Relaxed surfaces of KZr4O2N3 (R-3m)

Miller indices refer to the conventional cell with roughly a = 3.3 Å, c = 41.8 Å. A slab's termination, or an adsorbate's site, needn't be the most stable one. Unless it was free, the lattice is the bulk crystal's, which may come from another functional.

A (0001) slab (2 K, 6 N, 4 O and 8 Zr atoms), relaxed in r2SCAN:
20
Lattice="3.2501 0 0 0 5.6293 0 0 0 29.6836" pbc="T T F"
K 0 0.049 7.835
O 1.625 4.733 9.739
O 0 1.842 9.794
Zr 1.625 0.95 10.938
Zr 0 3.736 10.882
N 1.625 2.832 12.156
N 0 5.611 12.16
Zr 0 1.88 13.502
Zr 1.625 4.689 13.509
N 1.625 0.938 14.842
N 0 3.753 14.842
Zr 1.625 2.817 16.175
Zr 0 5.626 16.182
N 0 1.895 17.524
N 1.625 4.674 17.527
Zr 1.625 0.926 18.746
Zr 0 3.77 18.802
O 0 0.035 19.889
O 1.625 2.773 19.944
K 0 1.827 21.848

A (1 0 -1 10) slab (5 K, 15 N, 10 O and 20 Zr atoms), relaxed in r2SCAN:
50
Lattice="3.2501 0 0 0 16.9559 0 0 0 25.5065" pbc="T T F"
K 1.625 5.923 7.564
O 0 8.384 7.782
N 0 11.275 7.975
N 0 0.732 8.069
Zr 1.625 9.758 8.069
N 0 14.526 8.086
Zr 1.625 12.915 8.237
Zr 1.625 2.254 8.314
O 0 3.845 8.267
Zr 1.625 16.108 8.274
O 1.625 9.691 10.126
K 0 7.503 10.299
Zr 0 11.315 10.318
N 1.625 12.84 10.422
N 1.625 16.056 10.441
Zr 0 0.765 10.457
N 1.625 2.382 10.49
Zr 0 3.909 10.466
Zr 0 14.413 10.45
O 1.625 5.426 10.613
O 0 11.293 12.59
Zr 1.625 12.822 12.626
Zr 1.625 2.308 12.749
N 0 3.962 12.736
N 0 0.691 12.753
K 1.625 9.169 12.753
N 0 14.375 12.77
Zr 1.625 16.03 12.758
Zr 1.625 5.516 12.88
O 0 7.044 12.916
O 1.625 12.912 14.893
Zr 0 0.616 15.049
Zr 0 14.428 15.04
N 1.625 15.955 15.017
N 1.625 2.281 15.066
Zr 0 3.925 15.056
N 1.625 5.497 15.085
Zr 0 7.022 15.189
K 0 10.834 15.207
O 1.625 8.647 15.381
Zr 1.625 2.229 17.232
O 0 14.493 17.239
Zr 1.625 16.083 17.192
Zr 1.625 5.422 17.27
N 0 0.649 17.437
N 0 3.811 17.42
Zr 1.625 8.579 17.438
N 0 7.063 17.532
O 0 9.953 17.725
K 1.625 12.414 17.943

A (10-14) slab (4 K, 12 N, 8 O and 16 Zr atoms), relaxed in r2SCAN:
40
Lattice="3.2501 0 0 0 14.6137 0 0 0 28.3371" pbc="T T F"
O 0 0.457 7.711
K 0 12.591 8.323
Zr 1.625 1.491 8.452
N 0 2.986 8.947
Zr 1.625 4.44 9.697
N 0 5.977 10.072
O 1.625 0.816 10.352
Zr 1.625 7.384 10.784
Zr 0 2.182 11.123
N 0 8.919 11.247
N 1.625 3.568 11.699
Zr 1.625 10.318 11.8
Zr 0 5.049 12.266
O 0 11.679 12.447
K 1.625 13.827 12.503
N 1.625 6.637 12.754
O 0 1.368 13.232
Zr 0 8.104 13.459
Zr 1.625 2.769 13.777
N 1.625 9.688 13.865
N 0 4.203 14.473
Zr 0 11.122 14.56
Zr 1.625 5.787 14.878
O 1.625 12.523 15.105
N 0 7.254 15.583
K 0 0.064 15.835
O 1.625 2.212 15.89
Zr 1.625 8.842 16.071
Zr 0 3.573 16.537
N 0 10.323 16.638
N 1.625 4.972 17.09
Zr 1.625 11.709 17.215
Zr 0 6.506 17.553
O 0 13.075 17.985
N 1.625 7.913 18.265
Zr 0 9.451 18.64
N 1.625 10.905 19.39
Zr 0 12.4 19.885
K 1.625 1.3 20.014
O 1.625 13.433 20.626

A (10-17) slab (4 K, 12 N, 8 O and 16 Zr atoms), relaxed in r2SCAN with the first 15 atoms held:
40
Lattice="3.2501 0 0 -1.625 15.5759 0 0 0 25.7303" pbc="T T F"
N 0 6.353 11.034
Zr 1.625 7.95 11.326
N 0 9.568 11.608
Zr 1.625 11.187 11.89
N 0 12.783 12.183
Zr 1.625 14.293 12.515
O 1.625 0.232 12.846
K 0 2.374 12.884
O 1.625 4.516 12.923
Zr 0 6.03 13.254
N 1.625 7.54 13.586
Zr 0 9.136 13.878
N 1.625 10.755 14.161
Zr 0 12.373 14.443
N 1.625 13.97 14.735
K 0 0.825 6.322
O 1.625 2.537 7.577
Zr 0 3.805 8.223
N 1.625 5.295 8.381
Zr 0 6.836 8.894
N 1.625 8.449 9.04
Zr 0 9.988 9.476
N 1.625 11.572 9.557
K 1.625 1.024 9.974
Zr 0 13.025 9.999
O 0 3.316 10.235
O 1.625 14.531 10.351
Zr 1.625 4.884 10.694
Zr 0 15.421 15.058
O 0 1.395 15.544
O 0 5.811 15.483
Zr 1.625 7.323 15.724
K 1.625 3.742 15.916
N 0 8.753 16.233
Zr 1.625 10.339 16.294
N 0 11.866 16.746
Zr 1.625 13.449 16.865
N 0 15.002 17.339
Zr 0 0.994 17.567
O 1.625 2.138 18.035

A (10-17) slab (8 K, 24 N, 16 O and 32 Zr atoms), relaxed in r2SCAN:
80
Lattice="3.2501 0 0 0 31.1518 0 0 0 25.8462" pbc="T T F"
K 1.625 13.397 7.087
O 0 15.593 7.942
Zr 0 1.71 8.136
N 1.625 3.136 8.213
O 0 11.863 8.186
Zr 1.625 16.846 8.522
N 0 18.349 8.657
Zr 0 4.636 8.814
N 1.625 6.265 8.987
Zr 1.625 19.893 9.134
N 0 21.5 9.193
Zr 0 7.728 9.497
Zr 1.625 23.043 9.537
N 0 24.633 9.527
N 1.625 9.321 9.727
K 1.625 29.727 9.657
Zr 0 10.919 9.795
Zr 1.625 26.095 9.954
O 0 1.059 10.089
O 0 27.617 10.111
K 0 14.225 10.271
Zr 1.625 2.616 10.542
O 1.625 12.188 10.618
O 1.625 16.442 10.552
N 0 4.122 10.974
Zr 0 18.014 10.978
Zr 1.625 5.68 11.281
N 1.625 19.509 11.304
Zr 0 21.083 11.528
N 0 7.276 11.556
N 1.625 22.707 11.649
Zr 0 24.336 11.9
Zr 1.625 8.833 12.044
N 1.625 25.988 12.078
N 0 10.423 12.303
Zr 0 27.542 12.35
K 0 0.037 12.629
O 1.625 29.021 12.565
Zr 1.625 11.918 12.699
O 1.625 2.195 12.791
Zr 0 3.658 13.148
O 0 13.381 13.056
K 1.625 15.538 13.217
O 0 17.707 13.281
N 1.625 5.153 13.543
Zr 1.625 19.186 13.496
Zr 0 6.743 13.802
N 0 20.739 13.768
Zr 1.625 22.392 13.946
N 0 24.021 14.197
N 1.625 8.3 14.29
Zr 1.625 25.645 14.318
N 0 27.218 14.542
Zr 0 9.896 14.565
N 1.625 11.454 14.872
Zr 1.625 28.713 14.868
O 0 3.388 15.228
Zr 0 12.96 15.304
O 0 30.286 15.294
K 1.625 1.351 15.575
O 1.625 19.11 15.735
O 1.625 14.517 15.757
Zr 0 20.632 15.892
Zr 1.625 4.656 16.051
N 0 6.255 16.119
K 0 17.001 16.189
Zr 1.625 7.848 16.35
N 1.625 22.095 16.319
Zr 0 23.684 16.309
N 1.625 25.228 16.654
Zr 0 26.835 16.712
N 0 9.311 16.859
Zr 1.625 10.94 17.033
N 1.625 28.379 17.189
Zr 0 29.881 17.324
N 0 12.439 17.634
O 1.625 3.713 17.66
Zr 1.625 13.866 17.71
O 1.625 31.135 17.904
K 0 2.179 18.759
